Relaxed structures: Rb2NaAs

In Rb2NaAs, a fraction x of the Rb atoms was replaced by Cs. Every composition used one cell of 8 atoms with 4 of these sites, and the atoms and the lattice relaxed.

Rb2NaAs (P63/mmc), relaxed in PBEsol:
{"group": "P6_3/mmc", "cell": {"a": 5.39, "c": 11.152}, "sites": [["As", "2c", "1/3", "2/3", 0.25], ["Na", "2b", 0, 0, 0.25], ["Rb", "4f", "1/3", "2/3", 0.5874]]}

CsRb3Na2As2 (P3m1), relaxed in PBEsol:
{"group": "P3m1", "cell": {"a": 5.391, "c": 11.444}, "sites": [["As", "1b", "1/3", "2/3", 0.2447], ["As", "1c", "2/3", "1/3", 0.7578], ["Cs", "1b", "1/3", "2/3", 0.5892], ["Na", "1a", 0, 0, 0.2433], ["Na", "1a", 0, 0, 0.7609], ["Rb", "1b", "1/3", "2/3", 0.9148], ["Rb", "1c", "2/3", "1/3", 0.0853], ["Rb", "1c", "2/3", "1/3", 0.4038]]}

CsRb3Na2As2 (P3m1), relaxed in r2SCAN:
{"group": "P3m1", "cell": {"a": 5.429, "c": 11.647}, "sites": [["As", "1b", "1/3", "2/3", 0.244], ["As", "1c", "2/3", "1/3", 0.76], ["Cs", "1b", "1/3", "2/3", 0.5894], ["Na", "1a", 0, 0, 0.2424], ["Na", "1a", 0, 0, 0.762], ["Rb", "1b", "1/3", "2/3", 0.9151], ["Rb", "1c", "2/3", "1/3", 0.085], ["Rb", "1c", "2/3", "1/3", 0.402]]}

CsRbNaAs (P63mc), relaxed in PBEsol:
{"group": "P6_3mc", "cell": {"a": 5.393, "c": 11.749}, "sites": [["As", "2b", "1/3", "2/3", 0.2476], ["Cs", "2b", "1/3", "2/3", 0.9127], ["Na", "2a", 0, 0, 0.2458], ["Rb", "2b", "1/3", "2/3", 0.5939]]}

CsRbNaAs (P63mc), relaxed in r2SCAN:
{"group": "P6_3mc", "cell": {"a": 5.433, "c": 12.021}, "sites": [["As", "2b", "1/3", "2/3", 0.2459], ["Cs", "2b", "1/3", "2/3", 0.913], ["Na", "2a", 0, 0, 0.2457], ["Rb", "2b", "1/3", "2/3", 0.5955]]}

Cs3RbNa2As2 (P3m1), relaxed in PBEsol:
{"group": "P3m1", "cell": {"a": 5.397, "c": 12.004}, "sites": [["As", "1a", 0, 0, 0.755], ["As", "1c", "2/3", "1/3", 0.2428], ["Cs", "1a", 0, 0, 0.4058], ["Cs", "1c", "2/3", "1/3", 0.5943], ["Cs", "1c", "2/3", "1/3", 0.9146], ["Na", "1b", "1/3", "2/3", 0.2405], ["Na", "1b", "1/3", "2/3", 0.7555], ["Rb", "1a", 0, 0, 0.0916]]}

Cs2NaAs (P63/mmc), relaxed in PBEsol (doubtful: it relaxed to a cell whose proportions differ from the given one's by over 8%):
{"group": "P6_3/mmc", "cell": {"a": 5.402, "c": 12.24}, "sites": [["As", "2c", "1/3", "2/3", 0.25], ["Cs", "4f", "1/3", "2/3", 0.592], ["Na", "2b", 0, 0, 0.25]]}

Cs2NaAs (P63/mmc), relaxed in r2SCAN:
{"group": "P6_3/mmc", "cell": {"a": 5.448, "c": 12.656}, "sites": [["As", "2c", "1/3", "2/3", 0.25], ["Cs", "4f", "1/3", "2/3", 0.5932], ["Na", "2b", 0, 0, 0.25]]}
